Relaxed structures from a DFT study of an O vacancy holding one H in amorphous Ga-Zn oxide (Ga:Zn = 1:1)

They can include metastable forms and reference structures, such as a clean host or a free molecule. Learned potentials proposed many of the starting structures, and made any amorphous part.

A periodic cell (Ga36HO89Zn36, charge +1), relaxed in r2SCAN:
162
Lattice="12.613 0 0 0 12.613 0 0 0 12.613" pbc="T T T"
O 4.531 8.722 0.044
O 10.35 0.679 0.134
O 2.565 10.468 0.209
Zn 6.101 6.952 0.383
O 12.586 7.458 0.513
O 8.592 10.947 0.627
O 6.499 1.165 0.807
Zn 6.745 3.092 0.853
O 0.833 3.141 1.104
Zn 9.06 5.231 1.111
O 6.973 8.614 1.061
O 3.879 0.135 1.234
Zn 3.865 2.115 1.27
O 11.102 5.104 1.28
Zn 8.938 8.675 1.333
Zn 0.171 1.335 1.423
Zn 9.404 1.828 1.44
O 8.469 3.478 1.47
Ga 3.435 9.281 1.486
Ga 4.322 5.278 1.645
Ga 11.993 11.004 1.775
O 0.786 12.212 1.817
O 5.141 3.581 1.898
Ga 5.62 12.559 1.926
Ga 0.457 7.881 2.223
O 5.748 6.317 2.251
O 11.224 2.039 2.379
O 8.758 6.721 2.371
O 2.281 8.171 2.435
Ga 8.764 11.475 2.4
Ga 11.499 3.831 2.548
O 2.75 5.184 2.46
Zn 2.522 12.227 2.547
Ga 1.844 3.647 2.563
O 12.355 9.502 2.798
O 6.813 11.485 2.81
O 10.643 11.68 2.759
O 8.714 0.709 2.942
O 2.752 2.071 2.904
Zn 6.567 9.53 2.881
O 4.597 9.696 2.869
O 8.764 9.644 3.03
Ga 7.161 6.723 3.376
Zn 10.417 6.389 3.462
O 12.346 6.723 3.489
O 5.295 1.01 3.566
Zn 10.605 0.733 3.719
O 0.399 3.969 3.668
Zn 5.703 3.954 3.682
O 10.277 4.393 3.882
Zn 7.14 0.675 4.088
O 2.868 11.362 4.187
Zn 2.452 7.771 4.347
Ga 3.826 1.759 4.438
O 6.953 8.253 4.412
O 6.936 5.223 4.5
Zn 8.534 4.068 4.615
Ga 12.274 10.04 4.6
Ga 4.206 10.224 4.627
Ga 0.546 5.538 4.679
Ga 8.948 8.95 4.743
O 9.549 7.204 4.983
O 4.518 3.423 5.091
O 12.588 11.806 5.066
O 7.589 2.474 5.157
O 2.198 6.058 5.175
O 10.588 9.837 5.227
O 0.871 8.858 5.324
O 10.455 1.639 5.496
O 2.61 1.229 5.614
Zn 1.811 12.139 5.635
Zn 10.932 3.558 5.654
O 3.55 8.767 5.686
O 5.604 10.627 5.737
O 7.809 12.466 5.821
Zn 3.273 4.738 6.064
O 12.216 4.89 6.124
Ga 8.727 1.389 6.224
Zn 11.763 0.312 6.386
Zn 5.979 2.732 6.364
Zn 6.405 5.696 6.38
Zn 6.578 8.943 6.397
O 8.383 9.66 6.424
O 9.306 4.566 6.505
Ga 9.314 6.434 6.614
Ga 1.964 9.305 6.691
Ga 6.22 12.063 6.703
Ga 9.948 10.537 6.804
O 5.3 1.064 6.888
H 10.252 12.121 7.034
O 7.633 6.967 7.123
O 4.569 5.826 7.199
O 2.06 11.008 7.285
Zn 2.207 1.776 7.403
O 2.419 3.697 7.423
O 0.324 1.232 7.463
O 6.547 4.114 7.545
Zn 4.065 7.672 7.539
O 10.775 6.805 7.744
Ga 11.952 5.369 7.856
O 8.665 1.845 7.97
Zn 8.418 3.789 8.112
O 2.259 8.226 8.144
O 5.65 8.628 8.134
O 10.96 9.91 8.199
O 5.998 11.898 8.554
O 11.243 3.894 8.701
Ga 5.085 4.715 8.72
O 3.056 0.596 8.759
Ga 4.875 0.874 8.761
O 0.827 5.829 8.832
Zn 12.303 2.19 8.927
Ga 10.698 8.242 8.919
Ga 1.984 4.334 9.049
Zn 7.089 7.474 8.976
Ga 2.345 11.546 9.049
O 4.812 2.843 9.165
Zn 5.519 10.2 9.332
Zn 9.138 0.852 9.47
Ga 1.163 7.55 9.473
O 9.007 7.88 9.643
Zn 11.639 11.211 9.626
O 6.248 5.821 9.731
O 11.077 0.783 9.791
O 3.475 5.048 9.884
O 1.196 2.978 9.993
O 8.743 4.191 10.012
O 12.177 8.282 10.049
O 0.874 11.297 10.116
O 3.701 10.702 10.158
Ga 10.564 4.222 10.4
O 9.931 10.941 10.514
O 6.78 9.384 10.686
O 5 0.811 10.834
Zn 8.718 9.492 10.797
Ga 7.218 4.789 10.898
O 2.317 7.554 10.902
O 8.152 0.336 11
Ga 4.621 2.698 10.981
O 10.982 5.852 11.151
Zn 3.128 9.215 11.288
Zn 9.338 6.858 11.353
Ga 11.497 1.374 11.495
Ga 2.929 5.902 11.471
O 11.411 3.177 11.602
O 6.207 3.441 11.615
Ga 6.54 0.339 11.775
Ga 1.34 3.031 11.868
O 1.298 5.049 11.915
O 0.63 1.072 12.034
Zn 11.721 8.823 11.97
Zn 3.896 11.824 11.984
Ga 9.444 11.9 11.985
Zn 0.983 11.625 12.085
O 3.245 2.831 12.172
O 7.8 5.957 12.232
O 9.79 8.483 12.27
Ga 6.174 9.651 12.396
Ga 12.255 5.715 12.533
O 4.404 5.889 12.539
O 11.979 10.625 12.606
O 5.763 11.413 12.553

A periodic cell (Ga36HO89Zn36, charge +1), relaxed in HSE06:
162
Lattice="12.613 0 0 0 12.613 0 0 0 12.613" pbc="T T T"
O 4.519 8.733 0.046
O 11.991 10.605 0.019
O 10.344 0.681 0.121
O 2.564 10.478 0.23
Zn 6.127 6.933 0.388
O 12.584 7.448 0.525
O 8.592 10.952 0.625
O 6.484 1.165 0.797
Zn 6.739 3.09 0.846
O 0.849 3.138 1.094
Zn 9.066 5.223 1.113
O 6.959 8.614 1.053
O 3.89 0.132 1.248
Zn 3.863 2.115 1.272
O 11.109 5.093 1.282
Zn 8.92 8.672 1.33
Zn 0.173 1.341 1.42
Zn 9.405 1.829 1.433
O 8.466 3.473 1.447
Ga 3.435 9.272 1.493
Ga 4.322 5.281 1.626
Ga 11.997 11.003 1.793
O 0.772 12.221 1.845
O 5.14 3.592 1.892
Ga 5.623 12.581 1.942
Ga 0.453 7.884 2.228
O 5.755 6.301 2.252
O 11.223 2.047 2.374
O 2.753 5.192 2.435
O 8.755 6.715 2.373
O 2.272 8.178 2.44
Ga 8.761 11.472 2.393
Zn 2.519 12.19 2.53
Ga 1.842 3.666 2.551
Ga 11.491 3.832 2.557
O 12.361 9.504 2.813
O 6.807 11.49 2.802
O 10.635 11.679 2.756
O 8.707 0.703 2.929
O 2.759 2.106 2.905
Zn 6.564 9.535 2.877
O 4.592 9.679 2.878
O 8.76 9.647 3.028
Ga 7.162 6.723 3.377
Zn 10.413 6.384 3.474
O 12.343 6.725 3.493
O 5.3 1.022 3.571
Zn 10.589 0.74 3.703
O 0.398 3.98 3.654
Zn 5.681 3.984 3.678
O 10.271 4.388 3.887
Zn 7.147 0.676 4.095
O 2.875 11.349 4.18
Ga 3.823 1.772 4.428
Zn 2.449 7.768 4.356
O 6.955 8.252 4.402
O 6.933 5.229 4.501
Zn 8.526 4.074 4.637
Ga 12.28 10.028 4.615
Ga 4.206 10.216 4.629
Ga 0.542 5.539 4.675
Ga 8.948 8.951 4.735
O 9.547 7.209 4.986
O 4.518 3.426 5.089
O 12.601 11.784 5.088
O 7.601 2.468 5.169
O 2.199 6.041 5.154
O 10.59 9.831 5.225
O 0.873 8.85 5.343
O 10.452 1.632 5.492
O 2.63 1.215 5.611
Zn 1.83 12.125 5.633
Zn 10.929 3.562 5.658
O 3.548 8.767 5.689
O 5.595 10.637 5.739
O 7.797 12.47 5.832
Zn 3.27 4.74 6.077
O 12.218 4.894 6.122
Ga 8.731 1.379 6.231
Zn 11.776 0.325 6.369
Zn 5.979 2.732 6.356
Zn 6.412 5.694 6.392
Zn 6.58 8.963 6.393
O 8.385 9.666 6.406
O 9.311 4.574 6.509
Ga 9.32 6.439 6.615
Ga 1.971 9.3 6.698
Ga 6.21 12.068 6.71
Ga 9.948 10.531 6.794
O 5.31 1.069 6.907
H 10.229 12.12 7.035
O 7.644 6.963 7.124
O 4.572 5.823 7.208
O 2.073 10.998 7.293
Zn 2.203 1.777 7.391
O 2.415 3.7 7.433
O 0.318 1.251 7.458
O 6.545 4.11 7.546
Zn 4.066 7.669 7.551
O 10.781 6.809 7.739
Ga 11.957 5.374 7.851
O 8.679 1.841 7.969
Zn 8.415 3.782 8.11
O 2.255 8.216 8.143
O 5.654 8.628 8.128
O 10.945 9.914 8.198
O 5.986 11.895 8.553
O 11.251 3.908 8.702
Ga 5.087 4.714 8.723
O 3.056 0.592 8.756
Ga 4.869 0.874 8.766
O 0.828 5.828 8.83
Zn 12.303 2.196 8.931
Ga 10.704 8.245 8.912
Zn 7.091 7.471 8.969
Ga 1.985 4.335 9.056
Ga 2.347 11.547 9.051
O 4.808 2.851 9.169
Zn 5.518 10.197 9.335
Zn 9.141 0.85 9.475
Ga 1.161 7.545 9.472
O 9.017 7.885 9.637
Zn 11.632 11.224 9.616
O 6.255 5.814 9.727
O 11.078 0.785 9.795
O 3.472 5.056 9.884
O 1.194 2.987 10.002
O 8.751 4.2 10.008
O 12.177 8.278 10.041
O 0.872 11.299 10.109
O 3.693 10.698 10.163
Ga 10.569 4.227 10.396
O 9.933 10.945 10.526
O 6.779 9.381 10.689
O 5.012 0.82 10.824
Zn 8.722 9.489 10.799
Ga 7.227 4.787 10.891
O 2.311 7.556 10.899
O 8.145 0.333 10.999
Ga 4.633 2.698 10.979
O 10.987 5.844 11.163
Zn 9.349 6.86 11.339
Zn 3.113 9.22 11.302
Ga 11.497 1.376 11.496
Ga 2.928 5.907 11.466
O 11.401 3.171 11.589
O 6.209 3.452 11.609
Ga 6.535 0.333 11.772
Ga 1.355 3.029 11.868
O 1.305 5.051 11.921
O 0.624 1.067 12.037
Zn 11.716 8.812 11.979
Zn 3.903 11.81 11.999
Ga 9.435 11.906 11.984
Zn 0.962 11.617 12.077
O 3.255 2.821 12.165
O 7.813 5.952 12.221
O 9.785 8.478 12.272
Ga 6.16 9.646 12.389
Ga 12.26 5.709 12.539
O 4.404 5.903 12.532
O 5.766 11.408 12.533

A periodic cell (Ga36HO89Zn36, net moment 1 μB), relaxed in r2SCAN:
162
Lattice="12.613 0 0 0 12.613 0 0 0 12.613" pbc="T T T"
O 4.536 8.717 0.045
O 11.99 10.617 0.049
O 10.408 0.659 0.138
O 2.569 10.457 0.206
Zn 6.087 6.965 0.375
O 12.589 7.473 0.515
O 8.63 10.915 0.658
O 6.444 1.186 0.811
Zn 6.743 3.111 0.847
O 0.839 3.139 1.082
Zn 9.058 5.286 1.103
O 6.986 8.63 1.055
O 3.874 0.137 1.228
Zn 3.91 2.127 1.277
O 8.502 3.505 1.326
O 11.105 5.126 1.262
Zn 8.949 8.707 1.343
Zn 0.132 1.345 1.39
Zn 9.427 1.864 1.358
Ga 3.429 9.286 1.488
Ga 4.358 5.277 1.717
Ga 11.995 11.017 1.831
O 0.783 12.233 1.81
O 5.173 3.587 1.944
Ga 5.608 12.559 1.959
O 5.743 6.388 2.242
Ga 0.426 7.905 2.235
O 11.211 2.09 2.348
O 2.74 5.184 2.447
O 8.756 6.753 2.386
O 2.25 8.207 2.449
Ga 8.756 11.491 2.421
Ga 1.841 3.644 2.545
Ga 11.482 3.877 2.553
Zn 2.509 12.32 2.575
O 6.825 11.481 2.792
O 10.638 11.722 2.786
O 8.698 0.75 2.85
O 2.741 2.057 2.888
Zn 6.576 9.545 2.872
O 12.292 9.501 2.86
O 4.601 9.687 2.861
O 8.8 9.662 3.058
Ga 7.141 6.774 3.388
Zn 10.391 6.439 3.499
O 12.333 6.727 3.49
O 5.247 0.94 3.591
Zn 10.554 0.803 3.675
Zn 5.89 3.775 3.741
O 0.397 3.981 3.654
O 10.261 4.442 3.88
Zn 7.183 0.865 4.058
O 2.866 11.356 4.162
Ga 3.817 1.79 4.442
Zn 2.425 7.787 4.354
O 6.951 8.312 4.42
O 6.942 5.335 4.525
Zn 8.524 4.094 4.638
Ga 4.206 10.23 4.609
Ga 0.544 5.544 4.675
Ga 12.215 10.049 4.675
O 7.243 2.703 4.756
Ga 8.954 9.031 4.799
O 9.608 7.299 5.037
O 0.057 11.799 5.038
O 4.464 3.449 5.072
O 2.186 6.077 5.186
O 10.519 10.028 5.332
O 10.473 1.7 5.429
O 0.818 8.851 5.375
O 2.595 1.232 5.608
Zn 10.9 3.598 5.664
O 3.529 8.783 5.679
O 5.58 10.655 5.738
Zn 1.879 12.111 5.654
O 7.752 12.605 5.757
Zn 3.279 4.732 6.04
O 12.206 4.913 6.122
Zn 11.851 0.33 6.295
Zn 6.021 2.723 6.32
Zn 6.41 5.693 6.379
Zn 6.537 8.954 6.388
Ga 9.183 0.827 6.518
O 9.292 4.585 6.5
O 8.323 9.685 6.461
Ga 9.306 6.459 6.628
Ga 1.954 9.302 6.705
Ga 6.2 12.108 6.666
O 5.275 1.096 6.882
Ga 9.806 10.67 6.961
O 7.628 6.976 7.138
O 4.57 5.819 7.206
O 2.084 11.001 7.308
O 0.331 1.253 7.448
Zn 2.217 1.792 7.398
O 2.407 3.715 7.423
O 6.564 4.091 7.537
Zn 4.059 7.657 7.557
O 10.779 6.823 7.755
Ga 11.954 5.386 7.859
O 8.756 1.764 8.002
Zn 8.437 3.683 8.077
O 5.631 8.637 8.136
H 9.075 11.769 8.086
O 2.263 8.225 8.158
O 11.018 9.966 8.177
O 6.002 11.919 8.524
O 11.243 3.9 8.684
Ga 5.096 4.709 8.71
O 3.061 0.604 8.761
Ga 4.881 0.892 8.757
O 0.827 5.835 8.841
Zn 12.278 2.188 8.91
Ga 10.721 8.294 8.896
Zn 7.09 7.49 8.974
Ga 1.985 4.338 9.057
Ga 2.369 11.55 9.07
O 4.808 2.85 9.164
Zn 5.538 10.223 9.316
Zn 9.127 0.453 9.384
Ga 1.169 7.548 9.492
O 9.028 7.923 9.623
Zn 11.684 11.244 9.61
O 6.235 5.837 9.722
O 11.113 0.708 9.757
O 3.477 5.044 9.897
O 1.185 2.979 9.989
O 8.734 4.241 9.961
O 12.185 8.299 10.05
O 0.914 11.274 10.15
O 3.731 10.709 10.169
Ga 10.54 4.217 10.381
O 9.982 10.925 10.557
O 6.789 9.395 10.678
O 5.028 0.82 10.822
Zn 8.726 9.502 10.807
Ga 7.224 4.809 10.88
O 2.33 7.548 10.914
O 8.174 0.293 11.045
Ga 4.638 2.703 10.981
O 10.99 5.844 11.135
Zn 9.355 6.867 11.319
Zn 3.136 9.216 11.284
Ga 11.5 1.349 11.443
Ga 2.943 5.89 11.495
O 11.361 3.144 11.568
O 6.214 3.463 11.604
Ga 6.55 0.336 11.79
Ga 1.358 3.017 11.861
O 1.297 5.049 11.906
O 0.633 1.074 12.015
Zn 11.716 8.841 11.973
Zn 3.902 11.825 12.002
Ga 9.48 11.878 12.03
Zn 0.985 11.623 12.122
O 3.26 2.82 12.172
O 7.799 5.995 12.204
O 9.794 8.476 12.272
Ga 6.175 9.652 12.39
Ga 12.261 5.73 12.523
O 4.402 5.867 12.58
O 5.769 11.41 12.553

A periodic cell (Ga36HO89Zn36, net moment 1 μB), relaxed in HSE06:
162
Lattice="12.613 0 0 0 12.613 0 0 0 12.613" pbc="T T T"
O 4.526 8.727 0.047
O 10.403 0.661 0.129
O 11.997 10.598 0.068
O 2.569 10.463 0.219
Zn 6.105 6.95 0.379
O 12.584 7.463 0.529
O 8.632 10.919 0.655
O 6.432 1.184 0.802
Zn 6.74 3.107 0.838
O 6.974 8.632 1.047
O 0.852 3.134 1.075
Zn 9.062 5.275 1.108
O 3.884 0.132 1.238
Zn 3.913 2.125 1.28
O 8.498 3.498 1.319
O 11.111 5.113 1.266
Zn 8.932 8.706 1.338
Zn 0.132 1.348 1.388
Zn 9.429 1.862 1.363
Ga 3.428 9.28 1.493
Ga 4.362 5.276 1.706
Ga 11.996 11.015 1.842
O 0.772 12.236 1.824
O 5.179 3.594 1.941
Ga 5.611 12.574 1.969
O 5.749 6.378 2.24
Ga 0.423 7.908 2.241
O 11.212 2.092 2.352
O 2.748 5.181 2.429
O 8.752 6.745 2.389
Ga 8.753 11.488 2.415
Ga 1.84 3.653 2.536
O 2.242 8.212 2.451
Ga 11.477 3.874 2.562
Zn 2.506 12.303 2.564
O 8.694 0.741 2.849
O 6.82 11.482 2.78
O 10.632 11.72 2.779
O 2.744 2.076 2.886
Zn 6.571 9.548 2.866
O 12.3 9.504 2.871
O 4.593 9.674 2.868
O 8.798 9.665 3.056
Ga 7.14 6.772 3.388
Zn 10.387 6.431 3.508
O 12.331 6.729 3.494
O 5.25 0.954 3.589
O 0.398 3.989 3.642
Zn 10.545 0.8 3.671
Zn 5.881 3.781 3.746
O 10.258 4.434 3.885
Zn 7.188 0.873 4.065
O 2.88 11.358 4.157
Ga 3.811 1.797 4.434
Zn 2.422 7.786 4.362
O 6.952 8.311 4.408
O 6.936 5.341 4.527
Ga 4.206 10.227 4.609
Zn 8.513 4.106 4.653
Ga 0.54 5.544 4.67
Ga 12.221 10.044 4.686
O 7.238 2.711 4.754
Ga 8.957 9.028 4.788
O 9.606 7.301 5.038
O 4.458 3.448 5.071
O 0.067 11.787 5.051
O 2.184 6.064 5.168
O 10.524 10.019 5.331
O 10.47 1.687 5.437
O 0.821 8.851 5.389
O 2.609 1.223 5.605
Zn 10.898 3.596 5.667
O 3.527 8.788 5.68
O 5.572 10.666 5.736
Zn 1.893 12.101 5.652
O 7.74 0.001 5.768
Zn 3.277 4.736 6.05
O 12.208 4.913 6.119
Zn 11.87 0.347 6.284
Zn 6.01 2.725 6.314
Zn 6.416 5.691 6.39
Zn 6.537 8.976 6.379
O 8.326 9.685 6.441
Ga 9.178 0.817 6.525
O 9.295 4.589 6.502
Ga 9.314 6.461 6.628
Ga 1.961 9.3 6.711
Ga 6.19 12.114 6.671
O 5.279 1.1 6.898
Ga 9.807 10.653 6.953
O 7.641 6.968 7.14
O 4.573 5.818 7.214
O 2.091 10.994 7.315
O 0.331 1.274 7.447
Zn 2.217 1.797 7.389
O 2.409 3.721 7.435
O 6.561 4.087 7.537
Zn 4.06 7.655 7.568
O 10.786 6.825 7.75
Ga 11.961 5.389 7.852
O 8.764 1.765 7.999
H 9.071 11.778 8.047
Zn 8.432 3.682 8.078
O 5.636 8.637 8.126
O 2.259 8.216 8.155
O 11.004 9.964 8.179
O 5.991 11.917 8.521
O 11.252 3.914 8.686
Ga 5.096 4.708 8.713
O 3.062 0.6 8.759
Ga 4.877 0.891 8.761
O 0.829 5.834 8.837
Zn 12.281 2.196 8.916
Ga 10.727 8.291 8.893
Zn 7.091 7.487 8.964
Ga 1.988 4.34 9.065
Ga 2.369 11.552 9.072
O 4.803 2.858 9.168
Zn 5.536 10.221 9.317
Zn 9.13 0.482 9.399
Ga 1.169 7.543 9.489
O 9.038 7.926 9.618
Zn 11.676 11.253 9.605
O 6.242 5.83 9.718
O 11.114 0.716 9.762
O 3.474 5.053 9.899
O 1.185 2.989 10
O 8.741 4.244 9.96
O 12.187 8.293 10.043
O 0.911 11.28 10.143
O 3.722 10.704 10.169
Ga 10.545 4.223 10.377
O 9.978 10.933 10.563
O 6.788 9.393 10.68
O 5.04 0.828 10.812
Zn 8.73 9.5 10.806
Ga 7.232 4.807 10.875
O 2.325 7.547 10.911
O 8.168 0.296 11.049
Ga 4.648 2.702 10.979
O 10.992 5.837 11.149
Zn 9.361 6.87 11.309
Zn 3.125 9.218 11.295
Ga 11.499 1.354 11.447
Ga 2.942 5.895 11.495
O 11.35 3.14 11.556
O 6.216 3.471 11.597
Ga 6.545 0.332 11.788
Ga 1.373 3.015 11.864
O 1.302 5.051 11.916
O 0.626 1.071 12.016
Zn 11.712 8.828 11.983
Zn 3.908 11.81 12.015
Ga 9.473 11.884 12.028
Zn 0.965 11.614 12.118
O 3.27 2.811 12.167
O 7.81 5.987 12.196
O 9.789 8.473 12.271
Ga 6.164 9.648 12.383
Ga 12.264 5.722 12.531
O 5.773 11.406 12.535
O 4.399 5.877 12.578

A periodic cell (Ga36HO89Zn36, charge -1), relaxed in r2SCAN:
162
Lattice="12.613 0 0 0 12.613 0 0 0 12.613" pbc="T T T"
O 10.456 0.67 0.164
O 2.531 10.436 0.179
Zn 6.128 6.947 0.376
O 12.554 7.459 0.506
O 8.653 10.932 0.648
O 6.246 1.224 0.843
Zn 6.761 3.104 0.853
O 6.993 8.638 0.992
O 0.849 3.145 1.106
Zn 9.107 5.235 1.131
O 3.823 0.079 1.249
O 8.555 3.447 1.173
Zn 3.975 2.091 1.283
O 11.148 5.081 1.302
Zn 8.957 8.73 1.287
Zn 0.187 1.345 1.442
Zn 9.483 1.835 1.442
Ga 3.419 9.266 1.441
Ga 4.387 5.283 1.725
Ga 11.954 10.997 1.783
O 0.757 12.193 1.778
O 5.208 3.606 1.957
Ga 5.552 12.501 1.992
O 5.784 6.385 2.249
Ga 0.418 7.884 2.222
O 8.777 6.763 2.321
O 11.253 2.021 2.442
O 2.251 8.179 2.41
Ga 8.752 11.469 2.429
O 2.769 5.203 2.458
Ga 1.874 3.659 2.551
Ga 11.495 3.824 2.622
Zn 2.472 12.238 2.558
Zn 6.583 9.497 2.839
O 12.319 9.501 2.818
O 4.599 9.678 2.808
O 6.819 11.44 2.764
O 10.628 11.682 2.792
O 8.703 0.72 2.873
O 2.772 2.071 2.867
O 8.795 9.624 3.037
Ga 7.206 6.725 3.396
Zn 10.4 6.372 3.469
O 12.345 6.719 3.501
O 5.207 0.857 3.634
Zn 5.935 3.807 3.748
O 0.437 3.954 3.677
Zn 10.593 0.715 3.791
O 10.23 4.43 3.815
Zn 7.175 0.857 4.054
O 2.816 11.269 4.138
Zn 2.394 7.735 4.317
Ga 3.8 1.784 4.444
O 6.943 8.279 4.391
O 7.039 5.291 4.531
Ga 12.234 10.066 4.634
Ga 4.179 10.163 4.562
O 7.235 2.692 4.726
Zn 8.673 3.922 4.746
Ga 0.497 5.505 4.705
Ga 8.97 8.943 4.774
O 4.465 3.444 5.042
O 9.56 7.185 5.002
O 0.015 11.835 5.017
O 2.146 6.06 5.203
O 0.849 8.87 5.334
O 10.563 9.881 5.297
O 2.496 1.222 5.541
O 10.41 1.41 5.591
O 3.542 8.704 5.639
Zn 1.86 12.067 5.61
O 5.5 10.627 5.725
O 7.558 0.055 5.784
Zn 3.314 4.753 5.996
O 12.151 4.881 6.135
Zn 11.219 3.155 6.171
Zn 6.039 2.655 6.291
Zn 6.53 8.978 6.343
Zn 6.456 5.62 6.363
O 8.32 9.635 6.4
Zn 11.975 0.266 6.521
O 9.379 4.418 6.566
Ga 9.338 6.301 6.59
Ga 6.022 12.137 6.622
Ga 9.137 0.425 6.67
Ga 1.991 9.272 6.671
O 5.083 1.123 6.83
Ga 9.809 10.676 6.842
O 0.058 2.002 7.084
O 7.686 6.867 7.135
O 4.617 5.802 7.184
Zn 2.083 1.895 7.272
O 2.169 10.973 7.263
O 2.514 3.758 7.435
O 6.57 4.01 7.534
Zn 4.089 7.635 7.52
O 10.764 6.783 7.736
Ga 11.968 5.392 7.867
H 12.216 12.018 7.871
O 8.709 1.594 8.041
Zn 8.438 3.533 8.086
O 2.285 8.207 8.137
O 5.66 8.619 8.107
O 10.797 9.897 8.203
O 5.84 11.955 8.481
O 2.879 0.649 8.686
Ga 4.719 0.921 8.715
O 11.242 3.949 8.741
Ga 5.11 4.677 8.688
O 0.853 5.831 8.834
Zn 12.322 2.246 8.947
Zn 7.114 7.437 8.915
Ga 10.66 8.23 8.875
Ga 2.317 11.541 9.043
Ga 2.026 4.352 9.059
O 4.766 2.835 9.173
Zn 5.51 10.229 9.275
Zn 11.663 11.358 9.367
Ga 1.17 7.551 9.469
Zn 9.176 0.604 9.575
O 8.975 7.907 9.642
O 6.262 5.791 9.7
O 11.153 0.907 9.811
O 3.505 5.062 9.912
O 1.237 2.987 9.993
O 8.73 4.114 9.99
O 12.162 8.26 10.004
O 3.695 10.724 10.133
O 0.874 11.239 10.133
Ga 10.526 4.229 10.428
O 9.848 11.204 10.389
O 6.801 9.508 10.631
Zn 8.757 9.609 10.676
O 4.926 0.807 10.829
Ga 7.238 4.767 10.877
O 2.315 7.554 10.906
Ga 4.612 2.708 10.993
O 8.132 0.462 11.194
O 10.929 5.864 11.19
Zn 3.118 9.231 11.245
Zn 9.304 6.918 11.36
Ga 11.549 1.428 11.518
Ga 2.952 5.907 11.503
O 11.461 3.233 11.622
O 6.197 3.444 11.605
Ga 6.463 0.38 11.818
Ga 1.372 3.039 11.885
O 1.306 5.061 11.914
Zn 11.738 8.822 11.922
O 0.681 1.091 12.037
Zn 3.862 11.823 12
Ga 9.462 11.942 12.038
Zn 0.937 11.616 12.08
O 3.267 2.848 12.211
O 7.795 5.964 12.201
O 9.785 8.583 12.184
Ga 6.174 9.67 12.343
Ga 12.246 5.691 12.537
O 4.409 5.893 12.593
O 4.533 8.736 12.604
O 11.926 10.619 12.608
O 5.743 11.42 12.559
